Relaxed structures from a DFT study of the B20 CoSi(001) / 7 atomic planes of N-terminated rock-salt TaN(111) / B20 CoSi(001) junction

They can include metastable forms and reference structures, such as a clean host or a free molecule. Learned potentials proposed many of the starting structures, and made any amorphous part.

The stack (98 Co, 48 N, 98 Si and 36 Ta atoms), relaxed in r2SCAN under constraints:
280
Lattice="6.2043 0 0 -3.1022 15.7141 0 0 0 44" pbc="T T F"
Co 4.65 0.257 6.5
Si 3.68 2.484 6.549
Co 1.548 3.4 6.5
Si 0.578 5.627 6.549
Co 4.65 6.543 6.5
Si 3.68 8.77 6.549
Co 1.548 9.686 6.5
Si 0.578 11.913 6.549
Co -1.554 12.829 6.5
Si -2.524 15.055 6.549
Co 2.201 0.913 7.411
Si -0.001 1.9 7.367
Co 5.304 4.056 7.411
Si 3.102 5.043 7.367
Co 2.201 7.199 7.411
Si -0.001 8.185 7.367
Co -0.901 10.341 7.411
Si 3.102 11.328 7.367
Co 2.201 13.484 7.411
Si -0.001 14.471 7.367
Co 0.003 0.002 8.679
Si 4.075 0.918 8.728
Co 3.105 3.145 8.679
Si 0.973 4.061 8.728
Co 0.003 6.288 8.679
Si 4.075 7.204 8.728
Co 3.105 9.431 8.679
Si 0.973 10.347 8.728
Co 0.003 12.573 8.679
Si -2.129 13.489 8.728
Si 1.552 1.503 9.546
Si 4.654 4.645 9.546
Si 1.552 7.788 9.546
Si -1.55 10.931 9.546
Si 1.552 14.074 9.546
Co 5.554 2.489 9.59
Co 2.452 5.632 9.59
Co -0.65 8.775 9.59
Co 2.452 11.918 9.59
Co -0.65 15.061 9.59
Co 1.554 3.387 10.843
Co 4.651 6.564 10.843
Co 4.651 0.236 10.872
Si 3.686 2.442 10.896
Si 0.58 5.631 10.879
Si 3.669 8.804 10.902
Co 1.537 9.71 10.867
Si 0.57 11.919 10.937
Co -1.574 12.834 10.891
Si -2.528 15.048 10.932
Si 0.014 1.874 11.717
Co 5.322 4.04 11.711
Si 3.115 5.038 11.682
Co 2.195 7.23 11.744
Si 0.002 8.217 11.716
Co 2.226 0.877 11.782
Co -0.915 10.351 11.785
Si 3.072 11.351 11.758
Co 2.184 13.48 11.831
Si 0.004 14.468 11.77
Co 3.144 3.117 12.98
Si 0.997 4.057 13.011
Co 0.049 6.327 12.969
Si 4.08 7.245 13.011
Co 3.063 9.459 13.048
Co 0.011 0.019 13.065
Co 0.008 12.604 13.064
Si -2.147 13.554 13.123
Si 4.092 0.837 13.203
Si 0.939 10.341 13.171
Si 4.683 4.623 13.792
Co 2.464 5.639 13.829
Si 1.603 1.461 13.926
Co 5.6 2.437 13.921
Si 1.571 7.827 13.928
Si -1.59 10.911 13.913
Co -0.626 8.767 13.964
Co 2.284 11.942 14.094
Si 1.531 14.081 14.076
Co -0.622 15.07 14.061
Co 4.675 6.506 14.989
Co 1.597 3.419 15.063
Co -1.577 12.796 15.077
Si 3.726 2.531 15.218
Si 0.622 5.573 15.217
Si 3.616 8.699 15.253
Co 4.842 0.145 15.505
Si 0.439 11.866 15.537
Co 1.434 9.678 15.621
Si -2.282 15.021 15.67
Co 5.319 4.044 15.903
Si 3.231 4.931 15.961
Co 2.306 6.999 16.008
Si 0.123 1.919 16.063
Si 0.022 7.796 16.067
Co -1.166 10.205 16.128
Si 3.12 11.456 16.072
Co 2.346 1.078 16.157
N 0.082 12.474 17.22
N 1.516 14.966 17.387
N -1.734 15.057 17.521
N 4.263 4.567 17.579
N 1.485 9.766 17.645
N 2.942 12.279 17.618
N 2.81 1.997 17.747
N -0.183 1.975 17.808
N 2.907 7.248 17.822
N -0.308 7.318 17.772
N -1.813 9.772 17.8
N 1.329 4.521 17.895
Ta 4.393 0.943 18.323
Ta 1.306 6.351 18.543
Ta -0.18 14.035 18.552
Ta 2.965 14.045 18.575
Ta -0.126 9.159 18.749
Ta -1.494 11.645 18.708
Ta -0.386 3.837 18.786
Ta 1.267 11.543 18.798
Ta 2.841 3.655 18.902
Ta 4.443 6.254 18.942
Ta 2.916 8.978 18.901
Ta 1.351 1.068 18.978
N 3.067 0.151 19.865
N 5.841 0.189 19.928
N 1.455 13.445 19.94
N 2.953 10.804 20.037
N -1.764 13.381 20.05
N 4.448 2.731 20.086
N 1.271 2.865 20.149
N -0.002 5.442 20.109
N 2.792 5.525 20.138
N 1.253 8.036 20.092
N 4.455 8.131 20.115
N -0.25 10.628 20.25
Ta -0.114 12.501 21.179
Ta -1.755 15.245 21.227
Ta 4.522 4.616 21.284
Ta -0.368 7.122 21.293
Ta 2.931 1.83 21.362
Ta -0.179 1.889 21.382
Ta 2.8 12.411 21.38
Ta 1.33 15.183 21.373
Ta 1.402 4.55 21.536
Ta 2.838 7.252 21.461
Ta 1.478 9.795 21.492
Ta 4.231 9.799 21.533
N -1.725 11.739 22.493
N -0.262 14.228 22.516
N 3.124 3.568 22.644
N 1.125 6.34 22.648
N -0.241 8.958 22.577
N 1.33 11.668 22.64
N 2.984 14.278 22.602
N -0.277 3.721 22.689
N 4.54 6.279 22.689
N 1.386 1.005 22.763
N 4.512 1.194 22.774
N 2.832 9.566 23.162
Ta 2.857 5.461 23.688
Ta 1.405 2.856 23.759
Ta 1.394 8.085 23.828
Ta 4.316 8.145 23.843
Ta -0.259 10.86 23.757
Ta 1.343 13.462 23.89
Ta -1.609 13.453 23.972
Ta 3.085 0.09 24.072
Ta 5.966 0.144 24.097
Ta 4.437 2.817 24.273
Ta -0.096 5.498 24.263
N 4.389 4.678 24.868
N 2.98 12.579 24.939
N 1.465 4.528 25.026
N -0.214 7.297 24.964
N -1.664 9.879 24.971
Ta 2.724 10.639 24.95
N -0.123 12.498 25.021
N -0.051 1.995 25.13
N 2.816 1.953 25.133
N 2.889 7.128 25.062
N 0.923 9.748 25.067
N -1.68 15.074 25.25
N 1.424 15.003 25.493
Co 0.747 0.783 26.515
Co 0.842 7.221 26.625
Co 0.852 13.262 26.565
Si -0.1 2.932 26.746
Co 4.222 4.208 26.665
Si 3.219 6.396 26.688
Si 0.16 9.423 26.673
Co 4.178 10.261 26.827
Si 3.175 12.516 26.753
Si 2.696 2.431 26.91
Co 1.553 4.564 27.056
Si 2.216 15.16 27.201
Co -1.668 14.216 27.323
Si -0.62 5.776 27.509
Si -0.662 11.987 27.457
Si 2.497 8.86 27.551
Co 1.699 10.994 27.637
Co -1.503 7.918 27.696
Co 2.454 0.789 28.601
Si 0.262 14.266 28.627
Si 0.289 1.557 28.695
Si 3.397 4.683 28.748
Co 2.433 13.323 28.719
Co -0.58 3.789 28.759
Co 2.461 6.91 28.771
Co -0.546 10.118 28.842
Si 0.38 7.878 28.868
Si 3.496 11.015 28.928
Co 4.897 0.05 29.525
Si 4.035 2.179 29.484
Si -2.181 14.807 29.502
Co 1.808 3.164 29.645
Si 0.968 5.291 29.57
Si 0.931 11.665 29.649
Co 4.911 6.266 29.695
Si 4.015 8.463 29.711
Co 1.835 9.461 29.749
Co -1.288 12.661 29.651
Si 3.042 0.06 30.9
Co 0.914 0.934 30.873
Co 4.023 4.05 30.915
Co 0.901 13.582 30.867
Si -0.05 3.145 30.965
Si 3.055 6.271 30.992
Co 0.938 7.194 30.957
Si -0.039 9.445 31.022
Co 4.035 10.384 30.997
Si 3.045 12.648 30.967
Si 2.46 15.162 31.748
Co 4.676 1.582 31.811
Si 2.481 2.566 31.76
Co 1.576 4.718 31.837
Si -0.614 5.703 31.795
Si 2.48 8.874 31.835
Co 1.576 11.063 31.839
Si -0.625 12.049 31.792
Co -1.528 14.201 31.806
Co -1.526 7.864 31.851
Co 2.485 0.685 33.103
Co -0.618 3.828 33.103
Co 2.485 6.971 33.103
Co -0.618 10.113 33.103
Co 2.485 13.256 33.103
Si 0.352 1.601 33.152
Si 3.455 4.744 33.152
Si 0.352 7.887 33.152
Si 3.455 11.029 33.152
Si 0.352 14.172 33.152
Co 4.933 0.029 34.015
Si 4.033 2.185 33.97
Co 1.831 3.172 34.015
Si 0.931 5.328 33.97
Co 4.933 6.315 34.015
Si 4.033 8.471 33.97
Co 1.831 9.458 34.015
Si 0.931 11.614 33.97
Co -1.271 12.601 34.015
Si -2.171 14.757 33.97
Si 3.059 0.024 35.331
Co 0.927 0.94 35.282
Si -0.043 3.167 35.331
Co 4.029 4.083 35.282
Si 3.059 6.31 35.331
Co 0.927 7.226 35.282
Si -0.043 9.453 35.331
Co 4.029 10.369 35.282
Si 3.059 12.595 35.331
Co 0.927 13.511 35.282
Si 2.481 2.583 36.149
Si -0.621 5.725 36.149
Si 2.481 8.868 36.149
Si -0.621 12.011 36.149
Si 2.481 15.154 36.149
Co 4.683 1.596 36.193
Co 1.581 4.739 36.193
Co -1.522 7.881 36.193
Co 1.581 11.024 36.193
Co -1.522 14.167 36.193

The stack (99 Co, 48 N, 99 Si and 36 Ta atoms, net moment 8 μB), relaxed in r2SCAN under constraints:
282
Lattice="6.2043 0 0 -3.1022 15.7141 0 0 0 44" pbc="T T F"
Co 4.65 0.257 6.5
Si 3.68 2.484 6.549
Co 1.548 3.4 6.5
Si 0.578 5.627 6.549
Co 4.65 6.543 6.5
Si 3.68 8.77 6.549
Co 1.548 9.686 6.5
Si 0.578 11.913 6.549
Co -1.554 12.829 6.5
Si -2.524 15.055 6.549
Co 2.201 0.913 7.411
Si -0.001 1.9 7.367
Co 5.304 4.056 7.411
Si 3.102 5.043 7.367
Co 2.201 7.199 7.411
Si -0.001 8.185 7.367
Co -0.901 10.341 7.411
Si 3.102 11.328 7.367
Co 2.201 13.484 7.411
Si -0.001 14.471 7.367
Co 0.003 0.002 8.679
Si 4.075 0.918 8.728
Co 3.105 3.145 8.679
Si 0.973 4.061 8.728
Co 0.003 6.288 8.679
Si 4.075 7.204 8.728
Co 3.105 9.431 8.679
Si 0.973 10.347 8.728
Co 0.003 12.573 8.679
Si -2.129 13.489 8.728
Si 1.552 1.503 9.546
Si 4.654 4.645 9.546
Si 1.552 7.788 9.546
Si -1.55 10.931 9.546
Si 1.552 14.074 9.546
Co 5.554 2.489 9.59
Co 2.452 5.632 9.59
Co -0.65 8.775 9.59
Co 2.452 11.918 9.59
Co -0.65 15.061 9.59
Co 4.65 0.234 10.88
Si 3.685 2.442 10.91
Co 1.552 3.372 10.857
Si 0.58 5.624 10.891
Co 4.648 6.561 10.854
Si 3.677 8.8 10.922
Co 1.547 9.695 10.874
Si 0.574 11.9 10.94
Co -1.578 12.821 10.891
Si -2.526 15.033 10.935
Si 0.008 1.878 11.729
Co 5.309 4.031 11.727
Si 3.111 5.039 11.686
Si 0.005 8.22 11.726
Co 2.233 0.883 11.821
Co 2.205 7.219 11.776
Co -0.91 10.343 11.8
Si 3.074 11.34 11.775
Si 0.007 14.462 11.771
Co 2.19 13.463 11.854
Co 3.12 3.145 13.005
Si 0.976 4.054 13.034
Co 0.058 6.341 12.981
Si 4.089 7.252 13.035
Co 0.008 12.595 13.039
Co 0.04 0.031 13.051
Co 3.067 9.465 13.078
Si -2.142 13.541 13.133
Si 4.098 0.853 13.195
Si 0.942 10.338 13.208
Si 4.681 4.627 13.815
Co 5.573 2.47 13.927
Co 2.445 5.618 13.857
Si -1.576 10.902 13.945
Si 1.579 1.456 13.977
Si 1.583 7.833 13.964
Co -0.606 8.748 13.994
Si 1.518 14.049 14.101
Co -0.626 15.07 14.068
Co 2.271 11.929 14.167
Co 4.69 6.494 15.011
Co 1.582 3.417 15.103
Co -1.53 12.797 15.088
Co 4.881 0.206 15.329
Si 3.726 2.539 15.294
Si 0.611 5.589 15.258
Si 3.658 8.702 15.284
Co 1.528 9.696 15.64
Si 0.451 11.919 15.701
Si -2.255 14.973 15.76
Co 5.307 4.062 15.99
Si 3.216 4.939 16.016
Co 2.325 7.016 16.038
Si 0.066 1.916 16.123
Si 0.05 7.823 16.103
Co 2.34 1.062 16.187
Co -1.129 10.234 16.158
Si 3.204 11.551 16.17
N 0.189 12.488 17.436
N -1.665 14.991 17.625
N 4.354 4.625 17.694
N 3.056 12.315 17.748
N 1.526 15.028 17.729
N 3.004 1.886 17.798
N 3.012 7.247 17.807
N -0.2 7.325 17.813
N 1.626 9.8 17.783
N -0.103 1.792 17.894
N 1.511 4.569 17.911
N -1.644 9.775 17.89
Ta -0.193 3.713 18.419
Ta 1.418 6.382 18.599
Ta -0.096 14.108 18.719
Ta 2.96 14.084 18.701
Ta 0.051 9.167 18.831
Ta -1.373 11.612 18.813
Ta 4.459 0.982 18.943
Ta 1.378 11.56 18.929
Ta 1.513 0.999 19.016
Ta 2.932 3.55 19.002
Ta 4.469 6.416 18.987
Ta 3.094 8.957 19.001
N -0.088 5.395 20.002
N 1.257 2.867 20.079
N 4.668 2.897 20.05
N 3.089 10.772 20.124
N 6.031 0.046 20.215
N 2.933 5.426 20.169
N 1.362 8.026 20.182
N -1.462 8.143 20.154
N -1.688 13.253 20.197
N 1.573 13.366 20.161
N 0.027 15.695 20.217
N -0.184 10.631 20.364
Ta 2.96 1.91 21.251
Ta 3.026 7.236 21.29
Ta -0.108 1.936 21.375
Ta -1.616 15.11 21.393
Ta 1.337 4.546 21.452
Ta 4.669 4.591 21.48
Ta -0.282 7.087 21.51
Ta -1.867 9.691 21.546
Ta -0.015 12.425 21.48
Ta 1.505 9.872 21.555
Ta 2.871 12.239 21.596
Ta 1.428 14.93 21.721
N 4.519 1.122 22.627
N 3.017 3.633 22.599
N 1.443 6.348 22.568
N 1.465 1.055 22.657
N -0.135 3.703 22.709
N 4.396 6.337 22.726
N -0.174 8.925 22.737
N -1.638 11.522 22.707
N 3.068 14.107 22.748
N 2.903 8.838 22.833
N -0.337 14.07 22.773
N 1.417 11.466 22.968
Ta 1.372 2.808 23.834
Ta 3.062 0.156 23.924
Ta 2.934 5.405 23.908
Ta 4.578 2.866 23.956
Ta 1.413 7.927 23.973
Ta 1.369 13.346 24.005
Ta 4.417 7.999 24.144
Ta -0.188 10.744 24.087
Ta -1.807 13.417 24.267
N 1.464 4.505 24.931
N -0.193 7.117 24.925
N -0.104 2.008 24.96
N 3.028 2.001 25.04
N 4.492 4.57 25.027
N -0.255 12.416 25.045
N 2.892 7.104 25.179
N -1.658 9.726 25.24
N 2.86 12.516 25.29
N -1.585 15.132 25.262
N 1.284 15.057 25.34
N 1.237 9.552 25.362
Ta -0.064 5.387 25.735
Ta 6.064 0.319 25.816
Ta 2.872 10.608 25.807
Si 3.2 2.02 26.855
Si 0.948 8.839 27.148
Si 0.931 14.925 27.249
Co 2.017 6.605 27.318
Co -1.235 9.765 27.335
Co 1.912 0.126 27.355
Co 5.047 3.351 27.44
Co 2.189 12.717 27.371
Si 0.948 2.387 27.53
Si 4.079 5.556 27.513
Si -1.903 11.903 27.676
Si 3.472 8.163 28.074
Si 0.45 11.322 28.06
Co 5.677 0.78 28.237
Co 2.574 3.968 28.241
Si 0.469 5.024 28.217
Co -0.511 7.216 28.173
Si -2.694 14.369 28.196
Co 2.56 10.277 28.262
Co -0.436 13.465 28.339
Si 1.392 0.867 29.535
Co 3.461 6.255 29.548
Si 1.351 7.196 29.493
Co 0.36 9.415 29.465
Co 0.391 15.67 29.514
Co 0.384 3.089 29.566
Si 4.421 3.963 29.564
Si -1.769 10.272 29.593
Co 3.493 12.511 29.637
Si 1.408 13.438 29.552
Si 4.969 1.477 30.343
Si -1.181 7.753 30.337
Si 1.929 4.61 30.39
Co -0.293 5.591 30.391
Co 2.793 8.743 30.414
Si 1.896 10.899 30.4
Co -0.276 11.853 30.444
Si -1.155 14.042 30.405
Co 2.815 15.042 30.425
Co 2.783 2.438 30.489
Co 1.925 0.218 31.695
Co 5.01 3.36 31.715
Si 4.044 5.587 31.743
Co 1.899 6.521 31.686
Si 0.944 8.725 31.746
Co -1.173 9.632 31.697
Co 1.914 12.802 31.731
Si 0.93 2.436 31.77
Si -2.147 11.863 31.782
Si 0.953 15.017 31.754
Si 0.363 5.009 32.549
Si 3.469 8.139 32.55
Co 5.673 0.876 32.61
Si 3.476 1.865 32.589
Co 2.566 4.03 32.617
Co -0.539 7.157 32.597
Co 2.565 10.293 32.617
Si 0.375 11.292 32.571
Co -0.537 13.447 32.616
Si -2.736 14.437 32.566
Si 1.337 0.882 33.943
Co 0.367 3.109 33.894
Si 4.439 4.025 33.943
Co 3.469 6.251 33.894
Si 1.337 7.167 33.943
Co 0.367 9.394 33.894
Si -1.765 10.31 33.943
Co 3.469 12.537 33.894
Si 1.337 13.453 33.943
Co 0.367 15.68 33.894
Si 5.018 1.466 34.761
Co 2.816 2.453 34.805
Si 1.915 4.609 34.761
Co -0.287 5.596 34.805
Si -1.187 7.752 34.761
Co 2.816 8.739 34.805
Si 1.915 10.895 34.761
Co -0.287 11.881 34.805
Si -1.187 14.037 34.761
Co 2.816 15.024 34.805
Co 1.912 0.221 36.073
Si 0.942 2.448 36.122
Co 5.014 3.364 36.073
Si 4.044 5.591 36.122
Co 1.912 6.507 36.073
Si 0.942 8.733 36.122
Co -1.191 9.649 36.073
Si -2.161 11.876 36.122
Co 1.912 12.792 36.073
Si 0.942 15.019 36.122
Si 3.465 1.863 36.94
Si 0.363 5.006 36.94
Si 3.465 8.149 36.94
Si 0.363 11.292 36.94
Si -2.739 14.435 36.94
Co 5.667 0.877 36.984
Co 2.565 4.019 36.984
Co -0.537 7.162 36.984
Co 2.565 10.305 36.984
Co -0.537 13.448 36.984

The stack (99 Co, 48 N, 99 Si and 36 Ta atoms, net moment 10.9 μB), relaxed in r2SCAN under constraints:
282
Lattice="6.2043 0 0 -3.1022 15.7141 0 0 0 44" pbc="T T F"
Co 4.65 0.257 6.5
Si 3.68 2.484 6.549
Co 1.548 3.4 6.5
Si 0.578 5.627 6.549
Co 4.65 6.543 6.5
Si 3.68 8.77 6.549
Co 1.548 9.686 6.5
Si 0.578 11.913 6.549
Co -1.554 12.829 6.5
Si -2.524 15.055 6.549
Co 2.201 0.913 7.411
Si -0.001 1.9 7.367
Co 5.304 4.056 7.411
Si 3.102 5.043 7.367
Co 2.201 7.199 7.411
Si -0.001 8.185 7.367
Co -0.901 10.341 7.411
Si 3.102 11.328 7.367
Co 2.201 13.484 7.411
Si -0.001 14.471 7.367
Co 0.003 0.002 8.679
Si 4.075 0.918 8.728
Co 3.105 3.145 8.679
Si 0.973 4.061 8.728
Co 0.003 6.288 8.679
Si 4.075 7.204 8.728
Co 3.105 9.431 8.679
Si 0.973 10.347 8.728
Co 0.003 12.573 8.679
Si -2.129 13.489 8.728
Si 1.552 1.503 9.546
Si 4.654 4.645 9.546
Si 1.552 7.788 9.546
Si -1.55 10.931 9.546
Si 1.552 14.074 9.546
Co 5.554 2.489 9.59
Co 2.452 5.632 9.59
Co -0.65 8.775 9.59
Co 2.452 11.918 9.59
Co -0.65 15.061 9.59
Co 4.623 0.206 10.881
Si 3.682 2.447 10.906
Co 1.554 3.385 10.851
Si 0.582 5.63 10.894
Co 4.65 6.56 10.858
Si 3.679 8.799 10.927
Co 1.546 9.692 10.878
Si 0.57 11.894 10.946
Co -1.582 12.815 10.895
Si -2.531 15.016 10.919
Si 0.016 1.891 11.709
Co 5.312 4.031 11.735
Si 3.11 5.042 11.689
Si 0.005 8.219 11.733
Co 2.232 0.859 11.802
Co 2.208 7.22 11.785
Co -0.911 10.337 11.809
Si 3.072 11.334 11.778
Si -0.011 14.444 11.785
Co 2.187 13.47 11.863
Co 0.017 0.041 13.001
Co 3.129 3.143 13.004
Si 0.986 4.056 13.037
Co 0.062 6.343 12.99
Si 4.092 7.25 13.047
Co 3.064 9.462 13.087
Co 0.005 12.587 13.054
Si -2.149 13.532 13.142
Si 4.074 0.863 13.174
Si 0.938 10.33 13.22
Si 4.681 4.629 13.82
Co 5.582 2.467 13.904
Co 2.45 5.615 13.866
Si 1.572 1.44 13.978
Si 1.586 7.828 13.977
Co -0.604 8.744 14.019
Si -1.582 10.896 13.959
Si 1.511 14.048 14.105
Co -0.654 15.059 14.08
Co 2.264 11.926 14.179
Co 4.692 6.483 15.025
Co 1.586 3.393 15.107
Co -1.537 12.798 15.1
Co 4.845 0.26 15.268
Si 3.737 2.55 15.281
Si 0.618 5.574 15.264
Si 3.655 8.691 15.298
Co 1.518 9.677 15.673
Si 0.442 11.897 15.719
Si -2.267 14.957 15.818
Co 5.316 4.05 15.998
Si 3.22 4.927 16.038
Si 0.044 1.921 16.144
Co 2.326 7 16.056
Si 0.056 7.793 16.122
Co 2.41 1.022 16.201
Co -1.162 10.248 16.181
Si 3.196 11.579 16.196
N 0.183 12.468 17.45
N 4.343 4.601 17.706
N -1.68 14.952 17.686
N 3.009 1.839 17.841
N 3.006 7.224 17.831
N -0.207 7.304 17.834
N 1.612 9.775 17.807
N 3.037 12.297 17.79
N 1.505 14.985 17.837
N -0.099 1.766 17.919
N 1.504 4.544 17.94
N -1.65 9.742 17.906
Ta -0.203 3.69 18.441
Ta 1.41 6.358 18.62
Ta -0.103 14.05 18.749
Ta -1.396 11.578 18.843
Ta 2.949 14.06 18.765
Ta 0.042 9.143 18.863
Ta 4.47 0.971 19.024
Ta 2.927 3.517 19.022
Ta 4.462 6.393 19.012
Ta 3.086 8.934 19.02
Ta 1.359 11.535 18.958
Ta 1.506 0.988 19.065
N -0.094 5.379 20.027
N 1.255 2.853 20.119
N 4.668 2.903 20.074
N 2.927 5.409 20.193
N 1.355 8.003 20.206
N -1.474 8.119 20.177
N 3.073 10.746 20.158
N -1.693 13.224 20.243
N 1.555 13.321 20.218
N -0.002 15.655 20.247
N 6.042 0.007 20.27
N -0.197 10.606 20.397
Ta 2.967 1.886 21.281
Ta 3.015 7.219 21.321
Ta -0.128 1.912 21.396
Ta 1.333 4.531 21.478
Ta 4.662 4.571 21.509
Ta -0.295 7.067 21.538
Ta -0.03 12.386 21.531
Ta -1.617 15.081 21.459
Ta -1.879 9.661 21.577
Ta 1.491 9.845 21.59
Ta 2.858 12.209 21.64
Ta 1.399 14.912 21.755
N 3.009 3.614 22.631
N 1.432 6.327 22.597
N 1.46 1.045 22.686
N 4.516 1.1 22.67
N -0.139 3.676 22.732
N -1.656 11.49 22.745
N 4.389 6.317 22.756
N -0.186 8.901 22.77
N -0.353 14.033 22.826
N 3.048 14.076 22.789
N 2.892 8.815 22.87
N 1.414 11.437 23.015
Ta 1.365 2.792 23.875
Ta 2.928 5.389 23.934
Ta 3.052 0.137 23.961
Ta 4.568 2.852 23.989
Ta 1.405 7.903 24.006
Ta 1.348 13.321 24.047
Ta -0.197 10.719 24.118
Ta 4.405 7.98 24.179
Ta -1.82 13.398 24.321
N -0.11 1.99 24.993
N 1.456 4.487 24.96
N -0.204 7.095 24.959
N 3.019 1.984 25.076
N 4.486 4.551 25.062
N -0.275 12.389 25.087
N 2.882 7.082 25.217
N -1.67 9.701 25.28
N 2.844 12.495 25.331
N -1.598 15.117 25.302
N 1.225 9.527 25.4
N 1.274 15.035 25.376
Ta -0.069 5.369 25.771
Ta 2.86 10.584 25.843
Ta 6.051 0.304 25.853
Si 3.191 2 26.892
Si 0.935 8.818 27.181
Co 2.008 6.585 27.35
Si 0.92 14.906 27.285
Co 1.9 0.107 27.389
Co -1.246 9.744 27.371
Co 2.178 12.697 27.406
Co 5.036 3.336 27.469
Si 4.069 5.538 27.546
Si 0.938 2.37 27.564
Si -1.914 11.881 27.712
Si 3.461 8.143 28.109
Si 0.439 11.302 28.096
Co -0.521 7.196 28.208
Si -2.706 14.35 28.232
Co 5.664 0.762 28.27
Co 2.563 3.95 28.274
Si 0.458 5.006 28.252
Co 2.549 10.257 28.297
Co -0.448 13.446 28.374
Si 1.341 7.178 29.527
Co 0.349 9.396 29.5
Co 0.379 15.652 29.549
Si 1.379 0.849 29.57
Co 0.371 3.07 29.599
Si 4.41 3.945 29.597
Co 3.451 6.236 29.582
Si -1.78 10.252 29.628
Si 1.396 13.418 29.588
Co 3.482 12.492 29.671
Si 4.957 1.458 30.377
Si 1.917 4.591 30.423
Co -0.304 5.572 30.425
Si -1.192 7.734 30.371
Co 2.782 8.723 30.449
Si 1.885 10.88 30.435
Si -1.166 14.023 30.439
Co 2.77 2.42 30.523
Co -0.287 11.834 30.479
Co 2.803 15.024 30.459
Co 1.913 0.199 31.728
Co 4.999 3.341 31.748
Co 1.888 6.502 31.719
Co -1.184 9.613 31.732
Si 0.918 2.417 31.804
Si 4.033 5.568 31.777
Si 0.932 8.705 31.78
Si -2.159 11.844 31.816
Co 1.903 12.784 31.765
Si 0.941 14.998 31.789
Co 5.662 0.857 32.644
Si 3.464 1.846 32.622
Si 0.351 4.989 32.583
Co -0.55 7.138 32.631
Si 3.457 8.12 32.584
Si 0.363 11.273 32.605
Co -0.548 13.428 32.65
Si -2.748 14.418 32.6
Co 2.555 4.011 32.65
Co 2.553 10.273 32.651
Co 0.355 3.09 33.927
Co 3.457 6.232 33.927
Co 0.355 9.375 33.927
Co 3.457 12.518 33.927
Co 0.355 15.661 33.927
Si 1.325 0.863 33.976
Si 4.427 4.006 33.976
Si 1.325 7.148 33.976
Si -1.777 10.291 33.976
Si 1.325 13.434 33.976
Si 5.006 1.447 34.795
Co 2.804 2.434 34.839
Si 1.903 4.59 34.795
Co -0.299 5.577 34.839
Si -1.199 7.733 34.795
Co 2.804 8.72 34.839
Si 1.903 10.876 34.795
Co -0.299 11.862 34.839
Si -1.199 14.018 34.795
Co 2.804 15.005 34.839
Co 1.9 0.202 36.106
Co 5.002 3.345 36.106
Co 1.9 6.488 36.106
Co -1.203 9.63 36.106
Co 1.9 12.773 36.106
Si 0.93 2.429 36.155
Si 4.032 5.572 36.155
Si 0.93 8.714 36.155
Si -2.172 11.857 36.155
Si 0.93 15 36.155
Co 5.655 0.858 37.017
Si 3.453 1.844 36.973
Co 2.553 4 37.017
Si 0.351 4.987 36.973
Co -0.549 7.143 37.017
Si 3.453 8.13 36.973
Co 2.553 10.286 37.017
Si 0.351 11.273 36.973
Co -0.549 13.429 37.017
Si -2.751 14.416 36.973

One of the parted halves (50 Co and 50 Si atoms), relaxed in r2SCAN with the first 40 atoms held:
100
Lattice="6.2043 0 0 -3.1022 15.7141 0 0 0 44" pbc="T T F"
Co 4.65 0.257 6.5
Si 3.68 2.484 6.549
Co 1.548 3.4 6.5
Si 0.578 5.627 6.549
Co 4.65 6.543 6.5
Si 3.68 8.77 6.549
Co 1.548 9.686 6.5
Si 0.578 11.913 6.549
Co -1.554 12.829 6.5
Si -2.524 15.055 6.549
Co 2.201 0.913 7.411
Si -0.001 1.9 7.367
Co 5.304 4.056 7.411
Si 3.102 5.043 7.367
Co 2.201 7.199 7.411
Si -0.001 8.185 7.367
Co -0.901 10.341 7.411
Si 3.102 11.328 7.367
Co 2.201 13.484 7.411
Si -0.001 14.471 7.367
Co 0.003 0.002 8.679
Si 4.075 0.918 8.728
Co 3.105 3.145 8.679
Si 0.973 4.061 8.728
Co 0.003 6.288 8.679
Si 4.075 7.204 8.728
Co 3.105 9.431 8.679
Si 0.973 10.347 8.728
Co 0.003 12.573 8.679
Si -2.129 13.489 8.728
Si 1.552 1.503 9.546
Si 4.654 4.645 9.546
Si 1.552 7.788 9.546
Si -1.55 10.931 9.546
Si 1.552 14.074 9.546
Co 5.554 2.489 9.59
Co 2.452 5.632 9.59
Co -0.65 8.775 9.59
Co 2.452 11.918 9.59
Co -0.65 15.061 9.59
Co 4.648 0.262 10.865
Si 3.678 2.487 10.914
Co 1.546 3.405 10.865
Si 0.576 5.63 10.914
Co 4.648 6.548 10.865
Si 3.678 8.773 10.915
Co 1.546 9.691 10.865
Si 0.576 11.916 10.915
Co -1.556 12.834 10.865
Si -2.526 15.059 10.915
Si 0.003 1.9 11.722
Si 3.105 5.043 11.722
Si 0.003 8.186 11.722
Si 3.105 11.329 11.722
Si 0.003 14.471 11.722
Co 2.2 0.915 11.761
Co 5.302 4.058 11.761
Co 2.2 7.201 11.761
Co -0.903 10.344 11.761
Co 2.2 13.487 11.761
Co 0.013 0.013 13.043
Co 3.114 3.156 13.043
Co 0.013 6.299 13.043
Co 3.114 9.442 13.044
Co 0.012 12.584 13.043
Si 4.069 0.925 13.105
Si 0.967 4.068 13.105
Si 4.069 7.211 13.105
Si 0.966 10.354 13.105
Si -2.136 13.497 13.105
Si 1.561 1.505 13.905
Co 5.562 2.473 13.916
Si 4.663 4.647 13.905
Co 2.459 5.617 13.916
Si 1.56 7.791 13.905
Co -0.643 8.759 13.916
Si -1.542 10.933 13.906
Co 2.459 11.902 13.916
Si 1.56 14.076 13.905
Co -0.643 15.045 13.916
Co 4.691 0.278 15.201
Co 1.589 3.421 15.201
Co 4.691 6.564 15.202
Co 1.588 9.707 15.201
Co -1.514 12.85 15.201
Si 3.71 2.475 15.424
Si 0.608 5.618 15.424
Si 3.709 8.762 15.424
Si 0.607 11.904 15.424
Si -2.495 15.047 15.424
Co 2.202 0.869 15.978
Si 0.088 1.856 16.02
Co 5.303 4.012 15.977
Si 3.189 5 16.02
Co 2.201 7.156 15.977
Si 0.087 8.143 16.021
Co -0.902 10.298 15.978
Si 3.19 11.285 16.02
Co 2.202 13.441 15.978
Si 0.088 14.428 16.021
